Relaxed crystal structures

LuInS3 (P63mc), relaxed in r2SCAN+rVV10:
{"group": "P6_3mc", "cell": {"a": 3.937, "c": 18.33}, "sites": [["S", "2b", "1/3", "2/3", 0], ["Lu", "2a", 0, 0, 0.0684], ["S", "2b", "1/3", "2/3", 0.6544], ["In", "2b", "1/3", "2/3", 0.7861], ["S", "2a", 0, 0, 0.3425]]}

Zn3In2S6 (P3m1), no spin, relaxed in r2SCAN+rVV10:
{"group": "P3m1", "cell": {"a": 3.854, "c": 18.084}, "sites": [["S", "1b", "1/3", "2/3", 0], ["In", "1c", "2/3", "1/3", 0.0745], ["S", "1a", 0, 0, 0.1551], ["Zn", "1a", 0, 0, 0.2796], ["S", "1b", "1/3", "2/3", 0.3254], ["Zn", "1b", "1/3", "2/3", 0.4506], ["S", "1a", 0, 0, 0.4969], ["Zn", "1a", 0, 0, 0.6221], ["S", "1b", "1/3", "2/3", 0.6682], ["In", "1b", "1/3", "2/3", 0.8078], ["S", "1a", 0, 0, 0.8636]]}

Cd2In2S5 (R3m), no spin, relaxed in r2SCAN+rVV10:
{"group": "R3m", "cell": {"a": 4.063, "c": 45.317}, "sites": [["S", "3a", 0, 0, 0.3333], ["In", "3a", 0, 0, 0.6944], ["S", "3a", 0, 0, 0.058], ["Cd", "3a", 0, 0, 0.1124], ["S", "3a", 0, 0, 0.4676], ["Cd", "3a", 0, 0, 0.522], ["S", "3a", 0, 0, 0.2105], ["In", "3a", 0, 0, 0.2662], ["S", "3a", 0, 0, 0.9481]]}

Cd3In2S6 (P3m1), relaxed in r2SCAN+rVV10:
{"group": "P3m1", "cell": {"a": 4.105, "c": 18.264}, "sites": [["S", "1b", "1/3", "2/3", 0], ["In", "1c", "2/3", "1/3", 0.0689], ["S", "1a", 0, 0, 0.1418], ["Cd", "1a", 0, 0, 0.2782], ["S", "1b", "1/3", "2/3", 0.3288], ["Cd", "1b", "1/3", "2/3", 0.4653], ["S", "1a", 0, 0, 0.5159], ["Cd", "1a", 0, 0, 0.6524], ["S", "1b", "1/3", "2/3", 0.7025], ["In", "1b", "1/3", "2/3", 0.8427], ["S", "1a", 0, 0, 0.8729]]}
